Relaxed structures from a DFT study of interstitial F next to interstitial H in GaN (P63mc)

They can include metastable forms, forms that only their symmetry keeps from distorting, and reference structures, such as a clean host or a free molecule. Many lattices were held, and may come from another functional. Learned potentials proposed many of the starting structures, and made any amorphous part.

A supercell with the defect (1 F, 78 Ga, 1 H and 78 N atoms, charge +1, net moment 1 μB), relaxed in HSE06:
158
Lattice="11.1438 -2.7574 5.1846 -1.592 -8.2721 10.3692 6.3679 -5.5148 -10.3692" pbc="T T T"
N 7.97 -6.429 -8.421
Ga 6.373 -7.329 -7.817
N 9.548 -7.36 -5.821
N 12.731 -7.354 -5.821
N 6.366 -7.329 -5.848
N 4.768 -4.585 -5.819
Ga 6.415 -9.195 -5.496
Ga 4.768 -6.417 -5.188
Ga 7.963 -6.439 -5.189
Ga 11.14 -6.436 -5.182
N 6.804 -9.765 -3.733
H 6.194 -10.58 -3.643
N 9.643 -9.192 -3.242
N 12.773 -9.185 -3.23
N 15.923 -9.183 -3.235
N 7.955 -6.448 -3.225
N 11.138 -6.433 -3.228
N 4.723 -6.329 -3.24
N 6.377 -3.68 -3.23
N 3.149 -3.638 -3.235
Ga 11.213 -10.119 -2.592
Ga 14.347 -10.113 -2.591
Ga 9.563 -7.364 -2.579
Ga 12.736 -7.351 -2.591
Ga 15.906 -7.35 -2.581
Ga 7.982 -4.568 -2.59
Ga 4.736 -4.511 -2.598
Ga 8.208 -10.235 -2.549
F 5.496 -8.69 -2.536
Ga 6.32 -6.997 -2.447
N 7.954 -10.103 -0.653
N 6.36 -12.862 -0.63
N 11.144 -10.109 -0.638
N 14.331 -10.111 -0.631
N 3.192 -7.359 -0.64
N 12.733 -7.352 -0.638
N 6.384 -7.279 -0.56
N 9.552 -7.347 -0.631
N 4.777 -4.58 -0.646
N 7.969 -4.586 -0.639
N 11.146 -4.591 -0.636
N 3.185 -1.824 -0.649
N 4.711 -10.157 -0.541
Ga 7.955 -11.955 0.007
Ga 14.314 -11.951 -0.013
Ga 11.136 -11.948 -0.007
Ga 6.341 -9.173 -0.035
Ga 9.558 -9.18 0.011
Ga 12.736 -9.187 0.005
Ga 4.75 -6.404 0.037
Ga 7.992 -6.406 0.048
Ga 11.149 -6.429 0.003
Ga 14.317 -6.424 -0.002
Ga 3.189 -3.659 -0.019
Ga 6.371 -3.671 0.001
Ga 1.597 -0.919 -0.004
Ga 4.764 -11.991 0.055
N 14.191 -11.951 1.942
N 11.082 -11.939 1.943
N 6.359 -9.189 1.926
N 1.596 -6.459 1.923
N 3.209 -3.666 1.925
N 9.548 -14.706 1.956
N 4.77 -11.963 1.987
N 7.938 -11.944 1.952
N 3.172 -9.191 1.983
N 9.54 -9.185 1.954
N 12.723 -9.185 1.957
N 4.767 -6.428 1.972
N 7.967 -6.428 1.982
N 11.137 -6.429 1.956
N 6.373 -3.678 1.952
N 9.552 -3.682 1.95
Ga 1.636 -4.62 2.502
Ga 6.364 -12.871 2.606
Ga 9.517 -12.869 2.594
Ga 12.623 -12.871 2.593
Ga 4.776 -10.112 2.588
Ga 7.946 -10.104 2.583
Ga 11.129 -10.107 2.586
Ga 14.317 -10.102 2.593
Ga 3.183 -7.355 2.603
Ga 6.366 -7.355 2.585
Ga 9.554 -7.351 2.603
Ga 12.725 -7.347 2.591
Ga 4.785 -4.591 2.595
Ga 7.958 -4.593 2.601
Ga 11.143 -4.597 2.595
Ga 3.185 -1.842 2.589
Ga 6.356 -1.846 2.595
Ga 15.525 -12.997 2.779
N 1.68 -4.639 4.43
N 14.319 -15.63 4.546
N 9.54 -12.872 4.547
N 12.713 -12.868 4.549
N 4.785 -10.117 4.541
N 7.957 -10.113 4.537
N 11.138 -10.117 4.536
N 3.204 -7.369 4.547
N 6.374 -7.361 4.538
N 12.739 -7.352 4.547
N 4.802 -4.6 4.544
N 7.965 -4.595 4.546
N 11.146 -4.593 4.549
N 6.368 -12.876 4.558
N 1.586 -10.102 4.553
N 9.557 -7.355 4.553
Ga 12.726 -14.706 5.19
Ga 4.776 -11.949 5.181
Ga 7.958 -11.947 5.181
Ga 11.124 -11.948 5.19
Ga 14.28 -11.935 5.239
Ga 3.194 -9.204 5.179
Ga 6.371 -9.194 5.18
Ga 9.55 -9.198 5.172
Ga 12.731 -9.2 5.161
Ga 1.623 -6.45 5.168
Ga 4.79 -6.439 5.18
Ga 7.958 -6.435 5.171
Ga 11.146 -6.433 5.178
Ga 3.212 -3.688 5.165
Ga 6.381 -3.675 5.187
Ga 9.548 -3.681 5.183
N 12.731 -14.7 7.141
N 7.969 -11.946 7.136
N 11.139 -11.947 7.142
N 3.205 -9.229 7.132
N 6.378 -9.196 7.135
N 9.555 -9.201 7.126
N 1.658 -6.531 7.139
N 4.796 -6.442 7.137
N 7.958 -6.429 7.124
N 11.153 -6.434 7.142
Ga 9.536 -7.363 7.727
Ga 9.556 -12.869 7.78
Ga 12.724 -12.867 7.789
Ga 1.583 -10.085 7.77
Ga 4.795 -10.12 7.778
Ga 7.966 -10.109 7.773
Ga 11.146 -10.109 7.771
Ga 0.015 -7.359 7.797
Ga 3.238 -7.415 7.779
Ga 6.38 -7.361 7.77
N 4.778 -10.109 9.731
N 7.96 -10.104 9.732
N 11.146 -10.094 9.735
N 3.181 -7.355 9.73
N 6.36 -7.355 9.723
N 9.534 -7.349 9.685
Ga 9.543 -9.18 10.341
Ga 7.967 -11.942 10.366
Ga 11.142 -11.937 10.37
Ga 3.186 -9.192 10.373
Ga 6.363 -9.188 10.369
N 11.129 -11.932 12.323
N 6.357 -9.195 12.327
N 9.546 -9.167 12.33
Ga 7.932 -10.144 12.964
